Relaxed structures: Pm-3m CoGa(111) on I222 Ag2BaSnSe4(010)

4 cells of CoGa(111) on 1 of Ag2BaSnSe4(010), with [1-21] along [100]; the film is strained by +4.1% and +2.8% in the plane and −1.6% along its normal. The learned potential PET-MAD placed the film on the substrate, for up to three pairs of terminations. DFT then relaxed up to 6 Å on each side of the interface, with the rest of the substrate held and the rest of the film rigid, and the same atoms of each slab alone.

The interface (12 Ag, 6 Ba, 32 Co, 32 Ga, 24 Se and 6 Sn atoms), relaxed in r2SCAN+rVV10:
112
Lattice="7.139 0 0 0 8.3494 0 0 0 48" pbc="T T F"
Se 5.75 1.61 6.665
Se 1.395 6.733 6.671
Sn 0.005 0.002 8.031
Ag 3.738 1.453 8.206
Ag 3.413 6.893 8.204
Ba 0.001 4.172 8.317
Se 1.546 1.433 9.528
Se 5.599 6.924 9.533
Se 5.044 2.707 10.488
Se 2.097 5.639 10.488
Ba 3.57 0 11.943
Ag 0 2.683 11.943
Sn 3.57 4.175 11.943
Ag 0 5.667 11.943
Se 2.105 2.722 13.422
Se 5.034 5.627 13.422
Se 5.674 1.453 14.204
Se 1.465 6.897 14.204
Sn 0 0 15.682
Ag 3.57 1.492 15.682
Ba 0 4.175 15.682
Ag 3.57 6.858 15.682
Se 1.465 1.453 17.161
Se 5.674 6.897 17.161
Se 5.034 2.722 17.943
Se 2.105 5.627 17.943
Ba 3.57 0 19.422
Ag 0 2.683 19.422
Sn 3.57 4.175 19.422
Ag 0 5.667 19.422
Se 2.105 2.722 20.9
Se 5.034 5.627 20.9
Se 5.674 1.453 21.683
Se 1.465 6.897 21.682
Ag 3.523 1.564 23.084
Ag 3.607 6.815 23.086
Ba 0.001 4.171 23.194
Sn 7.133 8.345 23.167
Se 1.425 1.545 24.582
Se 5.711 6.78 24.554
Se 5.137 2.869 25.621
Se 1.887 5.54 25.631
Ba 3.679 0.081 26.305
Sn 3.237 3.891 27.093
Ag 5.579 2.739 28.237
Ag 1.1 5.413 28.161
Se 4.69 6.134 28.179
Se 1.539 0.7 28.576
Co 2.693 2.632 29.332
Co 2.899 7.193 29.457
Co 6.616 0.802 29.584
Co 6.137 5.051 29.604
Ga 4.192 0.799 30.018
Ga 0.377 3.036 30.028
Ga 3.791 4.771 30.131
Ga 0.37 6.968 30.131
Co 1.694 0.738 30.95
Co 5.165 2.865 30.964
Co 1.544 4.943 30.96
Co 5.182 7.084 30.995
Ga 2.773 2.819 31.723
Ga 6.382 0.783 31.83
Ga 2.797 7.012 31.765
Ga 6.322 4.947 31.856
Co 3.967 0.767 32.574
Co 0.416 2.848 32.574
Co 3.949 4.933 32.584
Co 0.421 7.028 32.6
Ga 1.599 0.761 33.366
Ga 5.148 2.842 33.359
Ga 1.582 4.931 33.36
Ga 5.153 7.035 33.367
Co 6.35 0.764 34.201
Co 2.769 2.852 34.174
Co 6.337 4.935 34.212
Co 2.774 7.016 34.185
Ga 3.957 0.76 34.989
Ga 0.388 2.847 34.989
Ga 3.957 4.934 34.989
Ga 0.388 7.022 34.989
Co 1.578 0.76 35.794
Co 5.147 2.847 35.794
Co 1.578 4.934 35.794
Co 5.147 7.022 35.794
Ga 6.334 0.76 36.58
Ga 2.765 2.847 36.58
Ga 6.334 4.935 36.58
Ga 2.765 7.022 36.58
Co 3.952 0.758 37.394
Co 0.383 2.846 37.394
Co 3.952 4.933 37.394
Co 0.383 7.02 37.394
Ga 1.573 0.759 38.196
Ga 5.142 2.847 38.196
Ga 1.573 4.934 38.196
Ga 5.142 7.021 38.196
Co 6.327 0.758 38.94
Co 2.758 2.845 38.94
Co 6.327 4.933 38.94
Co 2.758 7.02 38.94
Ga 3.953 0.76 39.919
Ga 0.384 2.847 39.919
Ga 3.953 4.934 39.919
Ga 0.384 7.022 39.919
Co 1.572 0.759 40.53
Co 5.142 2.846 40.53
Co 1.572 4.934 40.53
Co 5.142 7.021 40.53
Ga 6.332 0.761 41.355
Ga 2.763 2.848 41.355
Ga 6.332 4.935 41.355
Ga 2.763 7.023 41.355

The strained slab of Pm-3m CoGa(111) alone (32 Co and 32 Ga atoms), relaxed in r2SCAN+rVV10:
64
Lattice="7.139 0 0 0 8.3494 0 0 0 25.6" pbc="T T F"
Co 6.384 0.756 6.889
Co 2.815 2.844 6.889
Co 6.384 4.931 6.889
Co 2.815 7.018 6.889
Ga 3.99 0.755 7.34
Ga 0.42 2.843 7.34
Ga 3.99 4.93 7.34
Ga 0.42 7.018 7.34
Co 1.607 0.754 8.256
Co 5.177 2.841 8.256
Co 1.607 4.929 8.256
Co 5.177 7.016 8.256
Ga 6.357 0.754 9.126
Ga 2.788 2.842 9.126
Ga 6.357 4.929 9.126
Ga 2.788 7.016 9.126
Co 3.977 0.755 9.908
Co 0.407 2.842 9.908
Co 3.977 4.929 9.908
Co 0.407 7.017 9.908
Ga 1.593 0.755 10.657
Ga 5.163 2.842 10.657
Ga 1.593 4.929 10.657
Ga 5.163 7.017 10.657
Co 6.349 0.755 11.514
Co 2.78 2.842 11.514
Co 6.349 4.93 11.514
Co 2.78 7.017 11.514
Ga 3.966 0.755 12.299
Ga 0.397 2.842 12.299
Ga 3.966 4.93 12.299
Ga 0.397 7.017 12.299
Co 1.587 0.755 13.105
Co 5.156 2.842 13.105
Co 1.587 4.93 13.105
Co 5.156 7.017 13.105
Ga 6.343 0.755 13.89
Ga 2.774 2.843 13.89
Ga 6.343 4.93 13.89
Ga 2.774 7.017 13.89
Co 3.962 0.754 14.704
Co 0.392 2.841 14.704
Co 3.962 4.928 14.704
Co 0.392 7.016 14.704
Ga 1.582 0.755 15.506
Ga 5.151 2.842 15.506
Ga 1.582 4.93 15.506
Ga 5.151 7.017 15.506
Co 6.337 0.754 16.251
Co 2.767 2.841 16.251
Co 6.337 4.928 16.251
Co 2.767 7.016 16.251
Ga 3.962 0.755 17.229
Ga 0.393 2.842 17.229
Ga 3.962 4.93 17.229
Ga 0.393 7.017 17.229
Co 1.581 0.754 17.84
Co 5.151 2.842 17.84
Co 1.581 4.929 17.84
Co 5.151 7.016 17.84
Ga 6.341 0.756 18.666
Ga 2.772 2.844 18.666
Ga 6.341 4.931 18.666
Ga 2.772 7.018 18.666

The interface (12 Ag, 6 Ba, 32 Co, 32 Ga, 24 Se and 6 Sn atoms), relaxed in r2SCAN+rVV10:
112
Lattice="7.139 0 0 0 8.3494 0 0 0 48" pbc="T T F"
Se 5.75 1.61 6.644
Se 1.395 6.733 6.651
Sn 0.005 0.002 8.01
Ag 3.738 1.453 8.185
Ag 3.413 6.893 8.183
Ba 0.001 4.172 8.296
Se 1.546 1.433 9.507
Se 5.599 6.924 9.512
Se 5.044 2.707 10.467
Se 2.097 5.639 10.467
Ba 3.57 0 11.922
Ag 0 2.683 11.922
Sn 3.57 4.175 11.922
Ag 0 5.667 11.922
Se 2.105 2.722 13.401
Se 5.034 5.627 13.401
Se 5.674 1.453 14.183
Se 1.465 6.897 14.183
Sn 0 0 15.662
Ag 3.57 1.492 15.662
Ba 0 4.175 15.662
Ag 3.57 6.858 15.662
Se 1.465 1.453 17.14
Se 5.674 6.897 17.14
Se 5.034 2.722 17.922
Se 2.105 5.627 17.922
Ba 3.57 0 19.401
Ag 0 2.683 19.401
Sn 3.57 4.175 19.401
Ag 0 5.667 19.401
Se 2.105 2.722 20.879
Se 5.034 5.627 20.879
Se 5.674 1.453 21.662
Se 1.465 6.897 21.662
Ag 3.555 1.592 23.124
Ba 7.118 4.18 23.095
Ag 3.586 6.919 23.092
Sn 7.113 8.338 23.156
Se 1.445 1.484 24.583
Se 5.638 6.843 24.6
Se 5.014 2.88 25.299
Se 1.711 5.531 25.696
Ba 3.682 0.149 26.611
Ag 6.938 3.915 26.878
Sn 3.22 3.76 26.955
Ag 0.899 6.465 27.971
Se 0.672 1.776 28.181
Se 4.681 5.572 28.186
Ga 6.493 0.261 29.523
Ga 3.213 2.518 29.54
Ga 3.035 6.974 29.644
Ga 6.82 4.759 29.652
Co 0.799 2.741 30.398
Co 4.407 4.645 30.42
Co 4.282 0.528 30.478
Co 0.745 6.804 30.515
Ga 5.565 2.582 31.02
Ga 1.895 0.58 31.116
Ga 2.036 4.728 31.066
Ga 5.482 6.77 31.169
Co 6.707 0.539 31.981
Co 3.17 2.642 31.987
Co 6.75 4.694 32.035
Co 3.14 6.798 32.036
Ga 4.329 0.545 32.812
Ga 0.776 2.627 32.778
Ga 4.35 4.704 32.787
Ga 0.764 6.796 32.832
Co 1.954 0.554 33.605
Co 5.534 2.616 33.581
Co 1.967 4.71 33.601
Co 5.52 6.792 33.62
Ga 6.715 0.541 34.384
Ga 3.151 2.631 34.385
Ga 6.72 4.703 34.403
Ga 3.144 6.798 34.405
Co 4.336 0.538 35.213
Co 0.766 2.625 35.213
Co 4.336 4.712 35.213
Co 0.766 6.8 35.213
Ga 1.956 0.538 36.018
Ga 5.526 2.625 36.018
Ga 1.956 4.712 36.018
Ga 5.526 6.8 36.018
Co 6.712 0.537 36.788
Co 3.143 2.625 36.788
Co 6.712 4.712 36.788
Co 3.143 6.799 36.788
Ga 4.331 0.537 37.652
Ga 0.762 2.624 37.652
Ga 4.331 4.712 37.652
Ga 0.762 6.799 37.652
Co 1.949 0.536 38.394
Co 5.519 2.623 38.394
Co 1.949 4.711 38.394
Co 5.519 6.798 38.394
Ga 6.708 0.536 39.159
Ga 3.138 2.623 39.159
Ga 6.708 4.71 39.159
Ga 3.138 6.798 39.159
Co 4.324 0.535 40.06
Co 0.755 2.623 40.06
Co 4.324 4.71 40.06
Co 0.755 6.798 40.06
Ga 1.946 0.536 40.961
Ga 5.516 2.623 40.961
Ga 1.946 4.711 40.961
Ga 5.516 6.798 40.961
Co 6.694 0.535 41.377
Co 3.125 2.622 41.377
Co 6.694 4.71 41.377
Co 3.125 6.797 41.377

The strained slab of Pm-3m CoGa(111) alone (32 Co and 32 Ga atoms), relaxed in r2SCAN+rVV10:
64
Lattice="7.139 0 0 0 8.3494 0 0 0 25.6" pbc="T T F"
Ga 6.719 0.524 6.899
Ga 3.15 2.612 6.899
Ga 6.719 4.699 6.899
Ga 3.15 6.787 6.899
Co 4.342 0.524 7.774
Co 0.773 2.612 7.774
Co 4.342 4.699 7.774
Co 0.773 6.786 7.774
Ga 1.955 0.524 8.292
Ga 5.524 2.612 8.292
Ga 1.955 4.699 8.292
Ga 5.524 6.786 8.292
Co 6.729 0.524 9.338
Co 3.159 2.611 9.338
Co 6.729 4.699 9.338
Co 3.159 6.786 9.338
Ga 4.338 0.524 10.093
Ga 0.769 2.611 10.093
Ga 4.338 4.699 10.093
Ga 0.769 6.786 10.093
Co 1.959 0.524 10.882
Co 5.528 2.611 10.882
Co 1.959 4.699 10.882
Co 5.528 6.786 10.882
Ga 6.71 0.524 11.693
Ga 3.14 2.611 11.693
Ga 6.71 4.699 11.693
Ga 3.14 6.786 11.693
Co 4.324 0.524 12.503
Co 0.754 2.611 12.503
Co 4.324 4.699 12.503
Co 0.754 6.786 12.503
Ga 1.944 0.524 13.308
Ga 5.514 2.611 13.308
Ga 1.944 4.699 13.308
Ga 5.514 6.786 13.308
Co 6.701 0.524 14.079
Co 3.131 2.611 14.079
Co 6.701 4.698 14.079
Co 3.131 6.786 14.079
Ga 4.32 0.523 14.942
Ga 0.75 2.61 14.942
Ga 4.32 4.698 14.942
Ga 0.75 6.785 14.942
Co 1.938 0.522 15.684
Co 5.507 2.61 15.684
Co 1.938 4.697 15.684
Co 5.507 6.784 15.684
Ga 6.696 0.522 16.449
Ga 3.127 2.609 16.449
Ga 6.696 4.697 16.449
Ga 3.127 6.784 16.449
Co 4.312 0.522 17.35
Co 0.743 2.609 17.35
Co 4.312 4.697 17.35
Co 0.743 6.784 17.35
Ga 1.935 0.522 18.251
Ga 5.504 2.61 18.251
Ga 1.935 4.697 18.251
Ga 5.504 6.784 18.251
Co 6.683 0.521 18.667
Co 3.113 2.608 18.667
Co 6.683 4.696 18.667
Co 3.113 6.783 18.667
